Relaxed structures from a DFT study of F on N's site in YAl3N4 (Cm)

They can include metastable forms and reference structures, such as a clean host or a free molecule. Learned potentials proposed many of the starting structures, and made any amorphous part.

A periodic cell (Al27FN35Y9, charge +2), relaxed in r2SCAN:
72
Lattice="0 -9.8123 0 9.1326 0 5.0285 -8.6343 -4.9061 5.0669" pbc="T T T"
N 0.111 -8.19 1.31
N 0.109 -1.621 1.311
N 0.162 -4.906 1.371
F 2.427 -9.815 1.698
Al 1.855 -4.904 2.112
Al 1.713 -8.036 2.163
Al 1.715 -1.77 2.162
Al -1.339 -8.18 2.473
Al -1.334 -4.906 2.465
Al -1.34 -1.63 2.476
N -1.215 -9.811 3.445
N -1.23 -6.545 3.45
N 4.712 -4.907 3.415
N 4.79 -8.154 3.483
N -1.232 -3.267 3.45
N 4.792 -1.662 3.484
N -4.651 -6.539 3.906
Al -5.489 -4.905 3.869
N -4.653 -3.271 3.906
N -4.638 -9.811 3.967
N 1.255 -8.164 3.973
N 1.278 -4.905 3.972
N 1.255 -1.644 3.972
Al 6.332 -4.906 4.444
Al -5.534 -11.446 4.451
Al 0.374 -9.811 4.492
Al -5.533 -8.178 4.451
Al 0.373 -6.53 4.486
Al 0.373 -3.28 4.484
Al 6.355 -8.069 4.565
Al 6.357 -1.745 4.566
Y 3.215 -8.181 5.015
Y 3.217 -4.908 5.033
Y 3.214 -1.633 5.013
Y -8.603 -11.418 5.058
Y -2.708 -9.817 5.062
Y -8.6 -8.207 5.059
Y -2.748 -6.53 5.055
Y -2.752 -3.287 5.055
N -2.565 -11.466 6.396
N 3.365 -9.814 6.361
N -2.564 -8.166 6.396
N 3.377 -6.547 6.381
N -2.429 -4.909 6.365
N 3.375 -3.267 6.379
N -5.829 -11.484 6.538
N 0.097 -9.812 6.504
N 6.05 -8.18 6.513
N -5.828 -8.138 6.539
N 0.126 -6.568 6.493
N 6.033 -4.905 6.481
N 0.126 -3.245 6.492
N 6.049 -1.632 6.514
Al -0.861 -11.441 7.134
Al 5.059 -9.812 7.125
Al -0.861 -8.184 7.135
Al 5.106 -6.569 7.072
Al -0.719 -4.907 7.054
Al 5.103 -3.242 7.072
Al 1.846 -6.602 7.43
Al 1.845 -3.211 7.43
Al -4.027 -11.46 7.518
Al 1.873 -9.813 7.467
Al -4.025 -8.167 7.517
Al -3.26 -4.907 7.949
N 1.899 -4.907 8.373
N 1.998 -11.439 8.458
N 1.999 -8.186 8.458
N -1.392 -11.424 9.017
N -1.39 -8.201 9.018
N -1.543 -4.906 8.967
Y 0.441 -4.905 10.045

A periodic cell (Al27FN35Y9), relaxed in r2SCAN:
72
Lattice="0 -9.8123 0 9.1326 0 5.0285 -8.6343 -4.9061 5.0669" pbc="T T T"
N 0.1 -8.197 1.337
N 0.084 -1.62 1.331
N 0.151 -4.907 1.372
Al 1.76 -8.129 2.136
Al 1.85 -4.902 2.124
Al 1.773 -1.653 2.091
Al -1.353 -8.179 2.484
Al -1.365 -4.905 2.455
Al -1.358 -1.634 2.485
F 2.722 -9.772 2.564
N 4.739 -4.906 3.424
N -1.242 -9.811 3.459
N 4.878 -8.132 3.495
N -1.27 -6.531 3.455
N -1.273 -3.278 3.456
N 4.875 -1.677 3.492
N -4.656 -9.817 3.945
N -4.661 -6.549 3.864
N -4.675 -3.283 3.873
N 1.205 -1.66 3.948
N 1.195 -8.136 3.974
N 1.262 -4.901 3.975
Al -5.664 -4.927 4.288
Al -5.528 -11.476 4.426
Al -5.527 -8.158 4.425
Al 0.356 -9.811 4.483
Al 0.347 -6.529 4.481
Al 6.355 -4.906 4.458
Al 0.351 -3.271 4.471
Al 6.414 -8.076 4.583
Al 6.415 -1.736 4.584
Y 3.205 -8.214 4.913
Y 3.202 -1.607 4.908
Y -8.524 -4.91 5.013
Y 3.216 -4.911 5.026
Y -8.565 -11.439 5.068
Y -2.736 -9.815 5.056
Y -8.563 -8.189 5.065
Y -2.791 -6.515 5.057
Y -2.795 -3.301 5.058
N 3.36 -9.819 6.314
N 3.381 -6.611 6.287
N 3.378 -3.208 6.286
N -2.557 -11.462 6.385
N -2.557 -8.167 6.385
N -2.373 -4.907 6.374
N 0.1 -9.812 6.501
N 6.056 -8.183 6.516
N 0.123 -6.59 6.471
N 6.019 -4.908 6.46
N 0.129 -3.22 6.467
N 6.051 -1.636 6.522
N -5.818 -11.478 6.561
N -5.815 -8.151 6.553
Al -0.846 -11.444 7.121
Al 5.05 -9.817 7.102
Al -0.848 -8.18 7.123
Al 5.064 -6.563 7.072
Al -0.65 -4.905 7.08
Al 5.059 -3.257 7.076
Al 1.884 -9.816 7.442
Al 1.877 -6.6 7.373
Al 1.88 -3.218 7.375
Al -4.004 -11.454 7.527
Al -4.005 -8.17 7.525
Al -3.218 -4.904 7.953
N 1.879 -4.908 8.188
N 2.002 -11.443 8.436
N 2.004 -8.188 8.432
N -1.348 -11.412 9.019
N -1.35 -8.212 9.019
N -1.476 -4.904 8.982

A periodic cell (Al27FN35Y9, charge +1, atomic moments summing to 0.4 μB), relaxed in r2SCAN:
72
Lattice="0 -9.8123 0 9.1326 0 5.0285 -8.6343 -4.9061 5.0669" pbc="T T T"
N 0.109 -8.204 1.322
N 0.108 -1.608 1.323
N 0.149 -4.906 1.366
Al 1.841 -4.905 2.119
F 2.511 -9.805 2.195
Al 1.715 -8.068 2.182
Al 1.718 -1.739 2.178
Al -1.352 -8.184 2.473
Al -1.358 -4.905 2.455
Al -1.353 -1.626 2.474
N -1.259 -6.54 3.444
N 4.718 -4.907 3.419
N -1.261 -3.27 3.446
N -1.232 -9.811 3.453
N 4.83 -8.15 3.482
N 4.833 -1.664 3.483
N -4.666 -6.54 3.87
N -4.672 -3.273 3.87
N -4.659 -9.812 3.96
N 1.214 -8.146 3.996
N 1.256 -4.905 3.975
N 1.214 -1.663 3.993
Al -5.611 -4.909 4.114
Al -5.54 -11.465 4.432
Al -5.538 -8.16 4.432
Al 0.354 -9.812 4.5
Al 0.345 -6.53 4.488
Al 6.337 -4.907 4.451
Al 0.345 -3.281 4.487
Al 6.382 -8.078 4.57
Al 6.385 -1.737 4.572
Y 3.211 -8.204 4.964
Y -2.782 -6.528 5.047
Y 3.205 -4.908 5.029
Y -2.787 -3.293 5.047
Y 3.211 -1.611 4.962
Y -8.591 -11.431 5.062
Y -2.733 -9.814 5.056
Y -8.589 -8.193 5.063
N 3.356 -9.815 6.348
N 3.373 -6.587 6.318
N 3.371 -3.228 6.316
N -2.574 -11.465 6.387
N -2.573 -8.166 6.388
N -2.405 -4.91 6.36
N 0.086 -9.813 6.507
N 6.047 -8.182 6.509
N 0.109 -6.584 6.476
N 6.019 -4.906 6.464
N 0.11 -3.23 6.475
N 6.047 -1.632 6.512
N -5.838 -11.485 6.559
N -5.837 -8.138 6.56
Al -0.868 -11.444 7.126
Al 5.05 -9.813 7.118
Al -0.867 -8.183 7.128
Al 5.074 -6.562 7.067
Al -0.69 -4.907 7.061
Al 5.072 -3.251 7.067
Al 1.853 -6.605 7.381
Al 1.853 -3.208 7.382
Al -4.024 -11.459 7.521
Al 1.867 -9.813 7.458
Al -4.023 -8.168 7.521
Al -3.235 -4.907 7.944
N 1.875 -4.906 8.216
N 1.99 -11.444 8.443
N 1.992 -8.182 8.443
N -1.378 -11.42 9.016
N -1.376 -8.206 9.017
N -1.497 -4.906 8.973
Y 0.554 -4.907 10.019

A periodic cell (Al27FN35Y9, charge +2), relaxed in r2SCAN:
72
Lattice="0 -9.8123 0 9.1326 0 5.0285 -8.6343 -4.9061 5.0669" pbc="T T T"
Y 0.027 -9.812 0.142
N 0.137 -4.908 1.339
N 0.141 -8.114 1.374
N 0.141 -1.701 1.372
Al 1.837 -8.117 2.095
Al 1.846 -4.906 2.071
Al 1.837 -1.694 2.095
Al -1.339 -4.906 2.443
Al 4.348 -9.81 2.533
Al -1.355 -8.162 2.454
Al -1.353 -1.651 2.452
N -1.196 -9.814 3.406
N 4.723 -8.199 3.37
N 4.72 -4.906 3.388
N 4.723 -1.61 3.37
N -1.253 -6.537 3.479
N -1.253 -3.276 3.48
N 1.277 -4.907 3.942
N -4.602 -9.812 3.955
N 1.311 -8.167 3.96
N -4.626 -6.522 3.967
N -4.626 -3.288 3.966
N 1.309 -1.643 3.96
Al 0.418 -9.812 4.448
Al 6.359 -8.187 4.405
Al -5.563 -4.906 4.426
Al 6.327 -4.906 4.424
Al 6.357 -1.625 4.406
Al -5.508 -11.431 4.481
Al -5.505 -8.193 4.483
Al 0.408 -6.544 4.453
Al 0.409 -3.269 4.452
Y -2.672 -9.803 5.024
Y 3.25 -8.159 5.044
Y 3.218 -4.911 5.014
Y 3.249 -1.656 5.042
Y -2.712 -6.498 5.067
Y -2.718 -3.324 5.07
N -2.563 -11.496 6.339
N -2.562 -8.126 6.343
N 3.364 -9.815 6.365
N 3.391 -6.527 6.385
N 3.39 -3.291 6.383
N -5.808 -11.44 6.511
N 0.101 -9.811 6.492
N -5.808 -8.184 6.512
N 6.039 -8.181 6.459
N 0.134 -6.551 6.49
N -5.866 -4.906 6.486
N 6.051 -4.906 6.478
N 0.133 -3.26 6.489
N 6.039 -1.633 6.461
F -2.742 -4.907 6.553
Al -0.852 -11.442 7.11
Al 5.074 -9.813 7.106
Al -0.851 -8.182 7.112
Al 5.102 -6.535 7.1
Al 5.099 -3.278 7.098
Al -0.26 -4.906 7.373
Al -4.05 -11.44 7.472
Al 1.886 -9.812 7.478
Al -4.051 -8.184 7.473
Al 1.934 -6.604 7.482
Al 1.934 -3.208 7.481
N 1.842 -4.906 8.412
N 2.021 -11.434 8.477
N 2.023 -8.191 8.478
N -1.331 -4.906 8.95
N -1.432 -11.449 8.958
N -1.432 -8.174 8.96
Y 0.491 -11.436 10.067
Y 0.492 -8.193 10.066

A periodic cell (Al27FN35Y9), relaxed in r2SCAN:
72
Lattice="0 -9.8123 0 9.1326 0 5.0285 -8.6343 -4.9061 5.0669" pbc="T T T"
Y 0.075 -9.814 0.123
N 0.058 -8.089 1.358
N 0.105 -4.908 1.372
N 0.058 -1.724 1.358
N 2.494 -9.81 1.452
Al 1.744 -8.124 2.107
Al 1.812 -4.906 2.104
Al 1.744 -1.685 2.106
Al -1.401 -8.151 2.468
Al -1.357 -4.907 2.51
Al -1.403 -1.662 2.468
N 4.72 -8.232 3.32
N 4.724 -1.575 3.314
N -1.21 -9.814 3.411
N 4.681 -4.906 3.427
N -1.305 -6.55 3.522
N -1.304 -3.264 3.52
N -4.676 -13.055 3.943
N -4.676 -6.567 3.945
N -4.602 -9.81 3.966
N 1.271 -8.165 3.97
N 1.226 -4.906 3.977
N 1.272 -1.646 3.968
Al 6.348 -8.214 4.362
Al 6.349 -1.599 4.358
Al -5.517 -11.415 4.499
Al 0.396 -9.812 4.457
Al -5.517 -8.207 4.5
Al 0.36 -6.557 4.513
Al -5.502 -4.906 4.542
Al 6.298 -4.906 4.451
Al 0.361 -3.256 4.512
Y -2.669 -9.811 5.04
Y 3.248 -8.173 4.991
Y 3.167 -4.908 5.049
Y 3.249 -1.643 4.989
Y -2.832 -6.454 5.161
Y -2.835 -3.361 5.157
F -1.469 -4.906 5.911
N 3.344 -9.815 6.349
N -2.554 -11.472 6.38
N -2.555 -8.156 6.38
N 6.017 -8.194 6.45
N 3.406 -6.56 6.356
N 3.404 -3.256 6.354
N -5.837 -11.441 6.541
N 0.099 -9.812 6.503
N -5.838 -8.181 6.541
N 6.04 -4.906 6.502
N 6.013 -1.619 6.453
N 0.271 -12.995 6.563
N 0.271 -6.632 6.563
Al -0.831 -11.447 7.124
Al 5.053 -9.812 7.104
Al -0.832 -8.18 7.124
Al 5.09 -6.551 7.113
Al 5.088 -3.261 7.111
Al -4.299 -4.901 7.3
Al -0.292 -4.908 7.267
Al 1.989 -13.012 7.525
Al -4.051 -11.442 7.493
Al 1.882 -9.814 7.481
Al -4.051 -8.181 7.494
Al 1.989 -6.613 7.526
N 1.941 -4.907 8.446
N 2.028 -11.407 8.512
N 2.027 -8.219 8.512
N -1.308 -4.907 8.904
N -1.454 -11.442 8.976
N -1.454 -8.182 8.976
Y 0.469 -11.416 10.067
Y 0.47 -8.209 10.069

A periodic cell (Al27FN35Y9, charge +1, atomic moments summing to 0.6 μB), relaxed in r2SCAN:
72
Lattice="0 -9.8123 0 9.1326 0 5.0285 -8.6343 -4.9061 5.0669" pbc="T T T"
Y 0.091 -9.814 0.154
N 2.568 -9.811 1.421
N 0.081 -8.083 1.371
N 0.105 -4.908 1.363
N 0.08 -1.732 1.37
Al 1.768 -8.102 2.103
Al 1.815 -4.906 2.091
Al 1.768 -1.709 2.103
Al 4.269 -9.81 2.355
Al -1.392 -8.151 2.465
Al -1.357 -4.907 2.495
Al -1.393 -1.663 2.465
N 4.746 -8.243 3.285
N 4.747 -1.566 3.284
N -1.192 -9.813 3.399
N 4.688 -4.906 3.416
N -1.306 -6.545 3.533
N -1.305 -3.27 3.533
N -4.606 -9.811 3.952
N 1.298 -8.162 3.968
N -4.661 -6.542 3.956
N 1.232 -4.906 3.962
N -4.66 -3.268 3.957
N 1.298 -1.649 3.967
Al 6.373 -8.217 4.377
Al 6.305 -4.907 4.442
Al 6.374 -1.596 4.375
Al -5.516 -11.423 4.485
Al 0.416 -9.813 4.454
Al -5.516 -8.2 4.486
Al 0.375 -6.555 4.502
Al -5.551 -4.906 4.454
Al 0.376 -3.258 4.501
Y -2.666 -9.811 5.011
Y 3.274 -8.173 4.994
Y 3.172 -4.908 5.04
Y 3.274 -1.644 4.993
Y -2.798 -6.444 5.165
Y -2.8 -3.366 5.163
N 3.347 -9.815 6.335
F -1.788 -4.903 6.327
N -2.557 -11.472 6.35
N -2.558 -8.152 6.35
N 6.014 -8.185 6.45
N 3.4 -6.556 6.359
N 3.4 -3.261 6.359
N -5.829 -11.439 6.528
N 0.099 -9.812 6.495
N -5.829 -8.186 6.528
N 0.231 -6.604 6.532
N 6.041 -4.906 6.497
N 0.233 -3.208 6.531
N 6.013 -1.628 6.452
Al -0.837 -11.444 7.109
Al 5.054 -9.813 7.098
Al -0.838 -8.181 7.11
Al 5.089 -6.543 7.11
Al 5.089 -3.269 7.11
Al -0.288 -4.905 7.321
Al 1.958 -13.006 7.493
Al -4.049 -11.431 7.469
Al 1.884 -9.813 7.469
Al -4.05 -8.192 7.47
Al 1.957 -6.619 7.492
N 1.891 -4.907 8.412
N 2.024 -11.415 8.496
N 2.024 -8.211 8.495
N -1.453 -11.446 8.961
N -1.453 -8.178 8.962
N -1.278 -4.906 8.985
Y 0.469 -11.422 10.061
Y 0.47 -8.205 10.061

A periodic cell (Al27FN35Y9, charge +2), relaxed in r2SCAN:
72
Lattice="0 -9.8123 0 9.1326 0 5.0285 -8.6343 -4.9061 5.0669" pbc="T T T"
Y -0.002 -9.813 0.008
N 0.105 -4.909 1.345
N 0.113 -8.168 1.372
N 0.113 -1.647 1.369
Al 1.836 -8.181 2.097
Al 1.814 -4.905 2.092
Al 1.836 -1.63 2.097
Al -1.431 -7.967 2.281
Al -1.431 -1.847 2.281
Al -1.356 -4.909 2.469
F -1.317 -9.823 3.13
N 4.732 -8.165 3.373
N 4.706 -4.91 3.448
N 4.732 -1.655 3.374
N -1.243 -6.563 3.471
N -1.243 -3.255 3.469
N 1.284 -11.426 3.999
N -4.562 -9.811 3.978
N 1.283 -8.195 3.999
N -4.654 -6.528 3.983
N 1.227 -4.903 3.958
N -4.653 -3.28 3.983
Al 6.332 -8.171 4.4
Al 6.332 -1.638 4.401
Al -5.498 -11.445 4.5
Al -5.498 -8.177 4.5
Al 0.378 -6.545 4.511
Al -5.55 -4.904 4.494
Al 6.318 -4.905 4.475
Al 0.377 -3.262 4.511
Al 0.765 -9.811 4.759
Y -8.591 -11.443 5.042
Y -2.574 -9.814 4.983
Y -8.591 -8.185 5.042
Y 3.291 -8.127 5.019
Y 3.175 -4.906 5.024
Y 3.292 -1.686 5.019
Y -2.743 -13.084 5.084
Y -2.745 -6.543 5.084
N 3.309 -9.812 6.325
N -2.577 -11.381 6.37
N -2.576 -8.246 6.371
N 3.337 -6.52 6.391
N -2.561 -4.908 6.41
N 3.337 -3.293 6.392
N -5.846 -11.444 6.534
N 0.092 -9.812 6.545
N -5.847 -8.179 6.534
N 5.974 -8.165 6.486
N 0.085 -6.552 6.524
N -5.856 -4.905 6.535
N 6.023 -4.905 6.525
N 0.084 -3.258 6.525
N 5.973 -1.645 6.486
Al 5.007 -9.812 7.11
Al -0.856 -4.905 7.145
Al -0.882 -11.456 7.156
Al -0.881 -8.166 7.156
Al 5.016 -6.5 7.152
Al 5.017 -3.31 7.152
Al -4.064 -11.417 7.489
Al 1.912 -9.816 7.528
Al -4.064 -8.216 7.489
Al 1.867 -6.546 7.503
Al -4.063 -4.91 7.495
Al 1.865 -3.274 7.502
N 2.039 -11.442 8.477
N 2.039 -8.191 8.477
N 1.973 -4.909 8.49
N -1.411 -11.441 9.016
N -1.411 -8.179 9.015
N -1.421 -4.904 9.013

A periodic cell (Al27FN35Y9), relaxed in r2SCAN:
72
Lattice="0 -9.8123 0 9.1326 0 5.0285 -8.6343 -4.9061 5.0669" pbc="T T T"
Y 0.021 -3.225 0.014
Y -0.025 -9.803 0.062
N 0.126 -4.9 1.296
N 0.065 -8.175 1.422
N 0.135 -1.606 1.452
Al 1.805 -8.201 2.122
Al 1.825 -4.914 2.057
Al 1.887 -1.64 2.137
Al -1.57 -8.116 2.359
Al -1.347 -4.906 2.426
Al -1.434 -1.711 2.382
N 4.698 -8.152 3.326
N 4.75 -1.625 3.341
N -1.24 -6.521 3.41
N 4.706 -4.887 3.415
N -1.221 -3.294 3.405
N -4.656 -6.513 3.94
N 1.244 -4.943 3.917
N -4.66 -9.795 3.992
N 1.294 -8.255 4.019
N -4.624 -3.267 3.986
N 1.503 -1.714 4.029
F -0.82 -10.596 4.082
Al 6.301 -8.129 4.353
Al 6.321 -4.889 4.437
Al 0.422 -3.278 4.449
Al 6.353 -1.623 4.361
Al -5.521 -11.445 4.499
Al -5.529 -8.15 4.485
Al 0.372 -6.581 4.454
Al -5.548 -4.889 4.484
Al 0.725 -9.916 4.733
Y -2.672 -9.742 4.92
Y -2.721 -6.526 5.022
Y 3.163 -4.856 4.99
Y -2.682 -13.055 5.056
Y 3.321 -8.126 5.056
Y 3.434 -1.642 5.109
N -2.571 -11.356 6.341
N 5.87 -8.034 6.292
N 3.387 -9.768 6.407
N -2.55 -8.202 6.353
N 3.282 -6.461 6.365
N -2.563 -4.893 6.366
N 3.339 -3.298 6.421
N 5.97 -1.671 6.415
N -5.862 -11.456 6.525
N -5.832 -8.174 6.511
N 0.083 -6.538 6.499
N -5.853 -4.904 6.514
N 6.016 -4.882 6.477
N 0.087 -3.252 6.485
N 0.176 -9.806 6.585
Al -0.87 -11.411 7.12
Al 5.16 -9.728 7.142
Al -0.847 -8.177 7.127
Al 4.991 -6.46 7.08
Al -0.862 -4.893 7.114
Al 5.04 -3.303 7.141
Al -4.059 -11.407 7.449
Al -4.041 -8.182 7.463
Al 1.836 -6.508 7.495
Al -4.063 -4.888 7.452
Al 1.848 -3.257 7.499
Al 1.936 -9.793 7.55
N 2.011 -11.446 8.498
N 1.999 -8.138 8.495
N 1.949 -4.883 8.514
N -1.415 -14.686 8.982
N -1.416 -11.415 8.969
N -1.397 -8.166 8.988
Y 0.498 -11.47 10.09

A periodic cell (Al27FN35Y9, charge -2), relaxed in r2SCAN:
72
Lattice="0 -9.8123 0 9.1326 0 5.0285 -8.6343 -4.9061 5.0669" pbc="T T T"
Y -0.029 -3.147 0.038
Y -0.014 -6.559 0.079
Y -0.139 -9.787 0.158
N 0.165 -4.831 1.293
N 0.351 -1.578 1.431
N 0.093 -8.166 1.523
Al 1.866 -4.891 2.066
Al 2.084 -1.644 2.09
Al 1.863 -8.173 2.153
Al -1.306 -4.761 2.431
F -2.021 -10.363 2.476
Al -1.342 -8.009 2.733
Al -0.524 -11.343 3.035
N 4.605 -1.648 3.246
N 4.699 -8.166 3.352
N 4.736 -4.926 3.405
N -1.134 -6.258 3.454
N -1.049 -3.251 3.496
N -4.605 -9.845 3.922
N -4.642 -3.274 3.931
N 1.344 -1.695 3.946
N 1.366 -8.136 4.039
N -4.644 -6.529 3.98
N 1.373 -4.92 3.957
Al 6.281 -8.168 4.42
Al 6.33 -4.899 4.439
Al 6.187 -1.662 4.361
Al -5.509 -11.448 4.48
Al -5.492 -8.211 4.472
Al 0.435 -6.505 4.502
Al -5.548 -4.897 4.503
Al 0.506 -3.351 4.596
Al 0.451 -9.741 4.699
Y -2.52 -9.821 4.827
Y -2.661 -6.622 4.986
Y 3.263 -4.942 5.031
Y -2.658 -3.268 4.977
Y 3.318 -8.154 5.096
Y 3.307 -1.654 5.104
N 5.47 -1.729 6.092
N -2.569 -11.438 6.334
N -2.553 -4.918 6.33
N 3.243 -9.783 6.413
N -2.559 -8.28 6.354
N 5.86 -8.138 6.362
N 3.171 -3.362 6.407
N -5.842 -11.444 6.517
N -5.763 -8.228 6.481
N 0.092 -6.543 6.544
N 3.297 -6.508 6.452
N 6 -4.873 6.484
N -5.782 -4.849 6.509
N 0.074 -3.288 6.563
N 0.126 -9.8 6.661
Al 5.061 -9.878 7.037
Al -0.894 -11.438 7.134
Al -0.891 -8.194 7.147
Al 5.033 -6.535 7.13
Al 4.935 -3.263 7.05
Al -0.9 -4.924 7.15
Al -4.04 -11.436 7.44
Al -4.034 -8.236 7.429
Al -4.036 -4.882 7.427
Al 1.85 -9.806 7.581
Al 1.835 -6.527 7.561
Al 1.786 -3.3 7.572
N 1.972 -11.467 8.553
N 1.988 -8.167 8.555
N 1.896 -4.912 8.617
N -1.416 -11.452 9.01
N -1.448 -8.161 8.995
N -1.491 -4.932 8.994

A periodic cell (Al27FN35Y9, charge -1, atomic moments summing to 0.5 μB), relaxed in r2SCAN:
72
Lattice="0 -9.8123 0 9.1326 0 5.0285 -8.6343 -4.9061 5.0669" pbc="T T T"
Y -0.035 -3.167 0.046
Y -0.11 -9.806 0.114
Y 0.007 -6.542 0.051
N 0.153 -4.847 1.318
N 0.35 -1.582 1.422
N 0.078 -8.172 1.48
Al 1.841 -8.172 2.138
Al 1.861 -4.893 2.073
Al 2.086 -1.637 2.08
Al -1.441 -7.99 2.533
Al -1.318 -4.794 2.451
F -2.041 -10.39 2.571
Al -0.512 -11.369 3.013
N 4.607 -1.646 3.241
N 4.716 -8.156 3.378
N -1.18 -6.352 3.45
N 4.743 -4.92 3.404
N -1.057 -3.261 3.52
N -4.596 -9.837 3.932
N -4.649 -3.269 3.922
N 1.339 -8.144 4.026
N -4.643 -6.525 3.99
N 1.348 -4.932 3.961
N 1.306 -1.674 3.958
Al 6.303 -8.165 4.428
Al 6.333 -4.894 4.446
Al 6.191 -1.658 4.364
Al -5.506 -11.444 4.479
Al -5.495 -8.207 4.478
Al 0.417 -6.52 4.492
Al -5.547 -4.89 4.498
Al 0.496 -3.363 4.619
Al 0.483 -9.749 4.712
Y -2.52 -9.82 4.851
Y -2.688 -6.588 5.035
Y 3.255 -4.95 5.021
Y -2.684 -3.266 4.981
Y 3.288 -8.145 5.075
Y 3.308 -1.649 5.096
N 5.474 -1.717 6.096
N -2.564 -11.421 6.328
N -2.541 -8.273 6.34
N -2.556 -4.895 6.344
N 3.259 -9.766 6.404
N 5.958 -8.13 6.442
N 3.318 -6.519 6.447
N 3.177 -3.361 6.384
N -5.786 -14.652 6.512
N -5.844 -11.449 6.521
N -5.765 -8.226 6.489
N 0.089 -6.543 6.533
N 6.006 -4.872 6.495
N 0.079 -3.284 6.572
N 0.136 -9.806 6.662
Al 4.937 -3.261 7.044
Al -0.886 -11.438 7.144
Al 5.052 -9.89 7.051
Al 5.034 -6.515 7.149
Al -0.876 -8.194 7.154
Al -0.892 -4.915 7.153
Al -4.036 -11.431 7.448
Al -4.026 -8.236 7.428
Al -4.04 -4.87 7.443
Al 1.865 -9.8 7.578
Al 1.846 -6.533 7.553
Al 1.803 -3.295 7.561
N 1.991 -11.461 8.535
N 1.987 -8.166 8.558
N 1.915 -4.912 8.591
N -1.411 -11.447 9.013
N -1.448 -8.157 8.992
N -1.486 -4.928 8.998

A periodic cell (Al27FN35Y9, charge +1, atomic moments summing to 0.5 μB), relaxed in r2SCAN:
72
Lattice="0 -9.8123 0 9.1326 0 5.0285 -8.6343 -4.9061 5.0669" pbc="T T T"
Y -0.022 -9.811 0.046
N 0.13 -4.907 1.303
N 0.145 -1.658 1.376
N 0.028 -8.2 1.451
Al 1.793 -8.2 2.123
Al 1.832 -4.914 2.07
Al 1.874 -1.655 2.106
Al -1.358 -1.866 2.349
Al -1.542 -7.941 2.385
Al -1.338 -4.884 2.429
N 4.707 -8.158 3.36
N 4.719 -4.905 3.416
N 4.745 -1.641 3.381
N -1.218 -6.441 3.451
N -1.198 -3.313 3.459
F -0.917 -10.391 3.7
N 1.283 -4.93 3.938
N -4.636 -13.076 3.995
N -4.623 -9.797 3.981
N 1.267 -8.234 4.01
N -4.655 -6.507 3.959
N 1.404 -1.691 4.001
Al 6.314 -8.142 4.38
Al 6.331 -4.894 4.441
Al 6.357 -1.62 4.381
Al -5.519 -11.44 4.495
Al -5.512 -8.155 4.479
Al 0.389 -6.548 4.481
Al -5.547 -4.888 4.497
Al 0.428 -3.297 4.486
Al 0.653 -9.892 4.66
Y -2.643 -9.76 4.946
Y 3.274 -8.113 5.036
Y -2.723 -6.546 5.039
Y 3.205 -4.857 5.011
Y -8.609 -11.482 5.07
Y -2.702 -3.278 5.072
Y 3.34 -1.644 5.062
N -2.571 -11.381 6.343
N 3.367 -9.776 6.367
N -2.56 -8.221 6.366
N 5.922 -8.073 6.385
N 3.308 -6.47 6.37
N -2.566 -4.916 6.394
N 3.357 -3.264 6.414
N -5.867 -11.464 6.523
N 0.132 -9.82 6.524
N -5.823 -8.182 6.513
N 0.089 -6.54 6.508
N -5.861 -4.905 6.533
N 6.02 -4.867 6.491
N 0.094 -3.263 6.502
N 6.044 -1.607 6.537
Al -0.873 -11.436 7.125
Al 5.068 -9.739 7.133
Al -0.858 -8.174 7.123
Al 4.995 -6.457 7.116
Al -0.861 -4.901 7.13
Al 5.04 -3.275 7.164
Al -4.061 -11.421 7.46
Al 1.915 -9.801 7.51
Al -4.041 -8.195 7.477
Al 1.852 -6.509 7.492
Al -4.062 -4.899 7.479
Al 1.863 -3.257 7.5
N 2.01 -11.43 8.484
N 2.027 -8.156 8.457
N 1.961 -4.881 8.51
N -1.416 -14.693 9
N -1.401 -11.426 8.987
N -1.401 -8.164 8.994
Y 0.545 -8.181 10.051

A periodic cell (Al27FN35Y9), relaxed in r2SCAN:
72
Lattice="0 -9.8123 0 9.1326 0 5.0285 -8.6343 -4.9061 5.0669" pbc="T T T"
N 0.107 -8.211 1.34
N 0.052 -1.648 1.312
N 0.141 -4.919 1.367
Al 1.763 -1.659 2.036
Al 1.842 -4.906 2.114
Al 1.751 -8.115 2.165
Al -1.375 -4.909 2.448
Al -1.354 -8.183 2.483
Al -1.376 -1.641 2.475
F 2.784 -9.644 2.587
N 4.732 -4.9 3.419
N -1.279 -3.282 3.45
N -1.251 -9.819 3.451
N 4.885 -8.11 3.504
N -1.281 -6.531 3.452
N 4.861 -1.671 3.481
N -4.664 -9.827 3.937
N -4.667 -6.564 3.855
N -4.692 -3.3 3.884
N 1.211 -1.648 3.907
N 1.171 -8.123 3.991
N 1.256 -4.897 3.967
Al -5.673 -4.958 4.287
Al -5.536 -11.48 4.426
Al -5.536 -8.169 4.422
Al 0.35 -9.809 4.471
Al 0.331 -6.519 4.486
Al 6.349 -4.906 4.453
Al 0.35 -3.263 4.453
Al 6.412 -8.072 4.585
Al 6.401 -1.733 4.576
Y 3.196 -8.224 4.901
Y 3.193 -1.61 4.902
Y -2.747 -9.81 5.046
Y -8.584 -8.212 5.048
Y -8.542 -4.926 5.014
Y 3.209 -4.914 5.025
Y -2.799 -13.101 5.053
Y -8.566 -11.45 5.069
Y -2.802 -6.51 5.054
N 3.353 -9.821 6.308
N 3.368 -6.618 6.282
N 3.366 -3.213 6.285
N -2.561 -11.453 6.381
N -2.565 -8.162 6.376
N -2.397 -4.895 6.369
N 0.093 -9.812 6.491
N -5.822 -8.167 6.535
N 6.055 -8.184 6.517
N 0.108 -6.578 6.474
N 6.008 -4.911 6.456
N 0.121 -3.218 6.457
N 6.033 -1.646 6.519
N -5.827 -11.483 6.56
Al -0.85 -11.439 7.118
Al 5.043 -9.821 7.095
Al -0.858 -8.177 7.115
Al 5.054 -6.57 7.064
Al -0.676 -4.898 7.078
Al 5.042 -3.268 7.078
Al 1.877 -9.818 7.437
Al 1.866 -6.601 7.371
Al 1.87 -3.224 7.376
Al -4.005 -11.448 7.525
Al -4.012 -8.168 7.516
Al -3.247 -4.889 7.947
N 1.872 -4.911 8.199
N 1.996 -11.446 8.432
N 1.996 -8.191 8.425
N -1.346 -11.408 9.017
N -1.367 -8.209 9.008
N -1.488 -4.901 8.979
